Relaxed structures: Fm-3m SrF2(111) on Fm-3m Na2Te(110)

10 cells of SrF2(111) on 4 of Na2Te(110), with [1-21] along [001]; the film is strained by +2.1% and +0.1% in the plane and −0.9% along its normal. The learned potential PET-MAD placed the film on the substrate, for up to three pairs of terminations. DFT then relaxed up to 6 Å on each side of the interface, with the rest of the substrate held and the rest of the film rigid, and the same atoms of each slab alone.

The interface (120 F, 64 Na, 60 Sr and 32 Te atoms), relaxed in r2SCAN+rVV10:
276
Lattice="0 7.2235 0 -20.431 0 0 0 0 51.84" pbc="T T F"
Te -17.867 3.611 6.808
Te -12.759 3.611 6.808
Te -7.651 3.611 6.808
Te -2.543 3.611 6.808
Na -20.422 1.986 6.87
Na -15.314 1.986 6.87
Na -10.206 1.986 6.87
Na -5.098 1.986 6.87
Na -20.422 5.235 6.874
Na -15.314 5.235 6.874
Na -10.206 5.235 6.874
Na -5.099 5.235 6.874
Te -15.325 0.002 9.248
Te -10.217 0.002 9.248
Te -5.109 0.002 9.248
Te -0.001 0.002 9.248
Na -17.876 1.823 9.315
Na -12.768 1.823 9.315
Na -7.66 1.823 9.315
Na -2.553 1.823 9.315
Na -17.878 5.4 9.312
Na -12.771 5.4 9.312
Na -7.663 5.4 9.312
Na -2.555 5.4 9.312
Na -15.323 1.806 11.856
Na -10.216 1.806 11.856
Na -5.108 1.806 11.856
Na 0 1.806 11.856
Te -17.877 3.612 11.856
Te -12.769 3.612 11.856
Te -7.662 3.612 11.856
Te -2.554 3.612 11.856
Na -15.323 5.418 11.856
Na -10.216 5.418 11.856
Na -5.108 5.418 11.856
Na 0 5.418 11.856
Te -15.323 0 14.41
Te -10.216 0 14.41
Te -5.108 0 14.41
Te 0 0 14.41
Na -17.877 1.806 14.41
Na -12.769 1.806 14.41
Na -7.662 1.806 14.41
Na -2.554 1.806 14.41
Na -17.877 5.418 14.41
Na -12.769 5.418 14.41
Na -7.662 5.418 14.41
Na -2.554 5.418 14.41
Na -15.323 1.806 16.964
Na -10.216 1.806 16.964
Na -5.108 1.806 16.964
Na 0 1.806 16.964
Te -17.877 3.612 16.964
Te -12.769 3.612 16.964
Te -7.662 3.612 16.964
Te -2.554 3.612 16.964
Na -15.323 5.418 16.964
Na -10.216 5.418 16.964
Na -5.108 5.418 16.964
Na 0 5.418 16.964
Te -15.323 0 19.517
Te -10.216 0 19.517
Te -5.108 0 19.517
Te 0 0 19.517
Na -17.877 1.806 19.517
Na -12.769 1.806 19.517
Na -7.662 1.806 19.517
Na -2.554 1.806 19.517
Na -17.877 5.418 19.517
Na -12.769 5.418 19.517
Na -7.662 5.418 19.517
Na -2.554 5.418 19.517
Na -10.212 1.817 22.037
Na -0.012 1.817 22.028
Na -15.327 5.284 21.992
Na -20.423 5.394 22.022
Na -10.231 5.403 22.035
Na -15.328 1.708 22.076
Na -5.108 1.894 22.079
Te -17.882 3.546 22.128
Te -12.771 3.548 22.131
Te -7.653 3.687 22.116
Te -2.568 3.68 22.124
Na -5.109 5.545 22.124
Te -0.013 7.205 24.445
Te -15.332 6.95 24.453
Te -10.216 7.214 24.473
Na -17.761 1.573 24.586
Na -12.912 1.577 24.59
Na -7.881 1.898 24.614
Na -2.324 1.893 24.643
Na -7.551 5.621 24.629
Na -2.68 5.622 24.627
Te -5.111 0.258 24.652
Na -18.11 5.388 24.656
Na -12.552 5.388 24.661
F -8.703 2.051 26.695
F -17.495 1.736 26.841
F -13.223 1.734 26.844
F -1.476 1.978 26.758
F -7.25 5.244 26.832
F -3.018 5.222 26.825
F -19.228 5.086 26.893
F -11.501 5.092 26.891
F -15.365 5.108 27.393
F -5.142 1.797 27.596
Sr -15.368 0.349 27.719
Sr -19.468 0.416 27.69
Sr -11.282 0.397 27.703
Sr -7.124 0.505 27.771
Sr -3.161 0.496 27.779
Sr -9.254 4.134 27.78
Sr -5.142 4.137 27.833
Sr -1.021 4.123 27.793
Sr -17.38 3.966 27.933
Sr -13.348 3.964 27.928
F -9.242 6.546 28.534
F -1.052 6.529 28.541
F -19.509 2.763 28.598
F -11.196 2.756 28.583
F -5.141 6.433 28.626
F -17.468 6.501 28.584
F -13.268 6.493 28.589
F -15.361 2.664 28.658
F -7.245 3.041 28.7
F -3.036 3.026 28.688
F -19.46 0.456 30.237
F -11.269 0.454 30.237
F -7.196 0.479 30.24
F -3.094 0.478 30.244
F -15.363 0.415 30.267
F -17.411 4.057 30.316
F -13.308 4.054 30.311
F -9.284 4.135 30.256
F -5.141 4.112 30.301
F -1.008 4.129 30.263
Sr -19.47 2.849 31.093
Sr -15.361 2.831 31.117
Sr -11.249 2.851 31.088
Sr -7.184 2.891 31.085
Sr -3.105 2.89 31.083
Sr -17.412 6.488 31.076
Sr -13.315 6.486 31.081
Sr -9.231 6.496 31.074
Sr -5.146 6.499 31.091
Sr -1.059 6.495 31.076
F -17.404 1.661 31.894
F -13.318 1.661 31.894
F -9.232 1.661 31.894
F -5.146 1.661 31.894
F -1.059 1.661 31.894
F -19.447 5.273 31.894
F -15.361 5.273 31.894
F -11.275 5.273 31.894
F -7.189 5.273 31.894
F -3.102 5.273 31.894
F -19.447 2.879 33.568
F -15.361 2.879 33.568
F -11.275 2.879 33.568
F -7.189 2.879 33.568
F -3.102 2.879 33.568
F -17.404 6.491 33.568
F -13.318 6.491 33.568
F -9.232 6.491 33.568
F -5.146 6.491 33.568
F -1.059 6.491 33.568
Sr -17.404 1.668 34.383
Sr -13.318 1.668 34.383
Sr -9.232 1.668 34.383
Sr -5.146 1.668 34.383
Sr -1.059 1.668 34.383
Sr -19.447 5.28 34.383
Sr -15.361 5.28 34.383
Sr -11.275 5.28 34.383
Sr -7.189 5.28 34.383
Sr -3.102 5.28 34.383
F -19.447 0.458 35.197
F -15.361 0.458 35.197
F -11.275 0.458 35.197
F -7.189 0.458 35.197
F -3.102 0.458 35.197
F -17.404 4.069 35.197
F -13.318 4.069 35.197
F -9.232 4.069 35.197
F -5.146 4.069 35.197
F -1.059 4.069 35.197
F -17.404 1.675 36.871
F -13.318 1.675 36.871
F -9.232 1.675 36.871
F -5.146 1.675 36.871
F -1.059 1.675 36.871
F -19.447 5.287 36.871
F -15.361 5.287 36.871
F -11.275 5.287 36.871
F -7.189 5.287 36.871
F -3.102 5.287 36.871
Sr -19.447 0.464 37.685
Sr -15.361 0.464 37.685
Sr -11.275 0.464 37.685
Sr -7.189 0.464 37.685
Sr -3.102 0.464 37.685
Sr -17.404 4.076 37.685
Sr -13.318 4.076 37.685
Sr -9.232 4.076 37.685
Sr -5.146 4.076 37.685
Sr -1.059 4.076 37.685
F -19.447 2.865 38.5
F -15.361 2.865 38.5
F -11.275 2.865 38.5
F -7.189 2.865 38.5
F -3.102 2.865 38.5
F -17.404 6.477 38.5
F -13.318 6.477 38.5
F -9.232 6.477 38.5
F -5.146 6.477 38.5
F -1.059 6.477 38.5
F -19.447 0.471 40.174
F -15.361 0.471 40.174
F -11.275 0.471 40.174
F -7.189 0.471 40.174
F -3.102 0.471 40.174
F -17.404 4.083 40.174
F -13.318 4.083 40.174
F -9.232 4.083 40.174
F -5.146 4.083 40.174
F -1.059 4.083 40.174
Sr -19.45 2.873 40.991
Sr -15.364 2.873 40.991
Sr -11.278 2.873 40.991
Sr -7.192 2.873 40.991
Sr -3.106 2.873 40.991
Sr -17.407 6.485 40.991
Sr -13.321 6.485 40.991
Sr -9.235 6.485 40.991
Sr -5.149 6.485 40.991
Sr -1.062 6.485 40.991
F -17.403 1.663 41.811
F -13.317 1.663 41.811
F -9.231 1.663 41.811
F -5.144 1.663 41.811
F -1.058 1.663 41.811
F -19.446 5.275 41.811
F -15.36 5.275 41.811
F -11.274 5.275 41.811
F -7.188 5.275 41.811
F -3.101 5.275 41.811
F -19.444 2.886 43.457
F -15.358 2.886 43.457
F -11.272 2.886 43.457
F -7.185 2.886 43.457
F -3.099 2.886 43.457
F -17.401 6.498 43.457
F -13.315 6.498 43.457
F -9.229 6.498 43.457
F -5.142 6.498 43.457
F -1.056 6.498 43.457
Sr -17.403 1.675 44.275
Sr -13.317 1.675 44.275
Sr -9.231 1.675 44.275
Sr -5.145 1.675 44.275
Sr -1.058 1.675 44.275
Sr -19.446 5.286 44.275
Sr -15.36 5.286 44.275
Sr -11.274 5.286 44.275
Sr -7.188 5.286 44.275
Sr -3.102 5.286 44.275
F -19.444 0.475 45.065
F -15.358 0.475 45.065
F -11.271 0.475 45.065
F -7.185 0.475 45.065
F -3.099 0.475 45.065
F -17.401 4.087 45.065
F -13.315 4.087 45.065
F -9.228 4.087 45.065
F -5.142 4.087 45.065
F -1.056 4.087 45.065

The strained slab of Fm-3m SrF2(111) alone (120 F and 60 Sr atoms), relaxed in r2SCAN+rVV10:
180
Lattice="0 7.2235 0 -20.431 0 0 0 0 32" pbc="T T F"
F -17.404 1.662 6.968
F -13.32 1.663 6.969
F -9.23 1.664 6.967
F -5.146 1.664 6.969
F -1.06 1.662 6.967
F -19.447 5.274 6.968
F -15.362 5.273 6.968
F -11.276 5.275 6.969
F -7.19 5.274 6.967
F -3.102 5.274 6.968
Sr -19.45 0.46 7.76
Sr -15.364 0.46 7.76
Sr -11.278 0.461 7.76
Sr -7.192 0.46 7.759
Sr -3.104 0.461 7.759
Sr -17.407 4.071 7.759
Sr -13.32 4.072 7.759
Sr -9.234 4.072 7.759
Sr -5.148 4.073 7.76
Sr -1.062 4.072 7.759
F -19.449 2.86 8.579
F -15.363 2.858 8.579
F -11.276 2.86 8.579
F -7.19 2.862 8.579
F -3.103 2.862 8.579
F -17.406 6.474 8.578
F -13.319 6.474 8.578
F -9.234 6.474 8.579
F -5.147 6.473 8.579
F -1.06 6.473 8.579
F -19.45 0.474 10.223
F -15.364 0.475 10.223
F -11.278 0.474 10.222
F -7.191 0.474 10.223
F -3.105 0.474 10.222
F -17.407 4.086 10.222
F -13.32 4.086 10.222
F -9.235 4.087 10.223
F -5.148 4.086 10.223
F -1.062 4.087 10.223
Sr -19.452 2.876 11.045
Sr -15.366 2.876 11.045
Sr -11.279 2.876 11.045
Sr -7.193 2.876 11.045
Sr -3.107 2.876 11.045
Sr -17.409 6.488 11.045
Sr -13.322 6.488 11.045
Sr -9.236 6.488 11.045
Sr -5.15 6.488 11.045
Sr -1.064 6.487 11.045
F -17.408 1.667 11.862
F -13.321 1.667 11.862
F -9.235 1.667 11.862
F -5.149 1.667 11.862
F -1.063 1.667 11.862
F -19.451 5.279 11.862
F -15.364 5.279 11.862
F -11.278 5.279 11.862
F -7.192 5.279 11.862
F -3.106 5.279 11.862
F -19.451 2.884 13.537
F -15.365 2.884 13.537
F -11.278 2.884 13.537
F -7.192 2.884 13.537
F -3.106 2.884 13.537
F -17.408 6.496 13.537
F -13.322 6.496 13.537
F -9.235 6.496 13.537
F -5.149 6.496 13.537
F -1.063 6.496 13.537
Sr -17.408 1.674 14.351
Sr -13.322 1.674 14.351
Sr -9.235 1.674 14.351
Sr -5.149 1.674 14.351
Sr -1.063 1.674 14.351
Sr -19.451 5.285 14.351
Sr -15.365 5.285 14.351
Sr -11.278 5.285 14.351
Sr -7.192 5.285 14.351
Sr -3.106 5.285 14.351
F -19.451 0.463 15.165
F -15.364 0.463 15.165
F -11.278 0.463 15.165
F -7.192 0.463 15.165
F -3.106 0.463 15.165
F -17.408 4.075 15.165
F -13.321 4.075 15.165
F -9.235 4.075 15.165
F -5.149 4.075 15.165
F -1.063 4.075 15.165
F -17.408 1.68 16.839
F -13.322 1.68 16.839
F -9.235 1.68 16.839
F -5.149 1.68 16.839
F -1.063 1.68 16.839
F -19.451 5.292 16.839
F -15.365 5.292 16.839
F -11.278 5.292 16.839
F -7.192 5.292 16.839
F -3.106 5.292 16.839
Sr -19.451 0.47 17.654
Sr -15.365 0.47 17.654
Sr -11.278 0.47 17.654
Sr -7.192 0.47 17.654
Sr -3.106 0.47 17.654
Sr -17.408 4.082 17.654
Sr -13.322 4.082 17.654
Sr -9.235 4.082 17.654
Sr -5.149 4.082 17.654
Sr -1.063 4.082 17.654
F -19.451 2.871 18.468
F -15.364 2.871 18.468
F -11.278 2.871 18.468
F -7.192 2.871 18.468
F -3.106 2.871 18.468
F -17.408 6.482 18.468
F -13.321 6.482 18.468
F -9.235 6.482 18.468
F -5.149 6.482 18.468
F -1.063 6.482 18.468
F -19.451 0.476 20.142
F -15.365 0.476 20.142
F -11.278 0.476 20.142
F -7.192 0.476 20.142
F -3.106 0.476 20.142
F -17.408 4.088 20.142
F -13.322 4.088 20.142
F -9.235 4.088 20.142
F -5.149 4.088 20.142
F -1.063 4.088 20.142
Sr -19.454 2.878 20.959
Sr -15.368 2.878 20.959
Sr -11.281 2.878 20.959
Sr -7.195 2.878 20.959
Sr -3.109 2.878 20.959
Sr -17.411 6.49 20.959
Sr -13.325 6.49 20.959
Sr -9.238 6.49 20.959
Sr -5.152 6.49 20.959
Sr -1.066 6.49 20.959
F -17.407 1.669 21.78
F -13.32 1.669 21.78
F -9.234 1.669 21.78
F -5.148 1.669 21.78
F -1.062 1.669 21.78
F -19.45 5.28 21.78
F -15.363 5.28 21.78
F -11.277 5.28 21.78
F -7.191 5.28 21.78
F -3.105 5.28 21.78
F -19.448 2.892 23.426
F -15.361 2.892 23.426
F -11.275 2.892 23.426
F -7.189 2.892 23.426
F -3.103 2.892 23.426
F -17.404 6.504 23.426
F -13.318 6.504 23.426
F -9.232 6.504 23.426
F -5.146 6.504 23.426
F -1.06 6.504 23.426
Sr -17.407 1.68 24.243
Sr -13.321 1.68 24.243
Sr -9.234 1.68 24.243
Sr -5.148 1.68 24.243
Sr -1.062 1.68 24.243
Sr -19.45 5.292 24.243
Sr -15.364 5.292 24.243
Sr -11.277 5.292 24.243
Sr -7.191 5.292 24.243
Sr -3.105 5.292 24.243
F -19.447 0.48 25.033
F -15.361 0.48 25.033
F -11.275 0.48 25.033
F -7.189 0.48 25.033
F -3.102 0.48 25.033
F -17.404 4.092 25.033
F -13.318 4.092 25.033
F -9.232 4.092 25.033
F -5.146 4.092 25.033
F -1.059 4.092 25.033
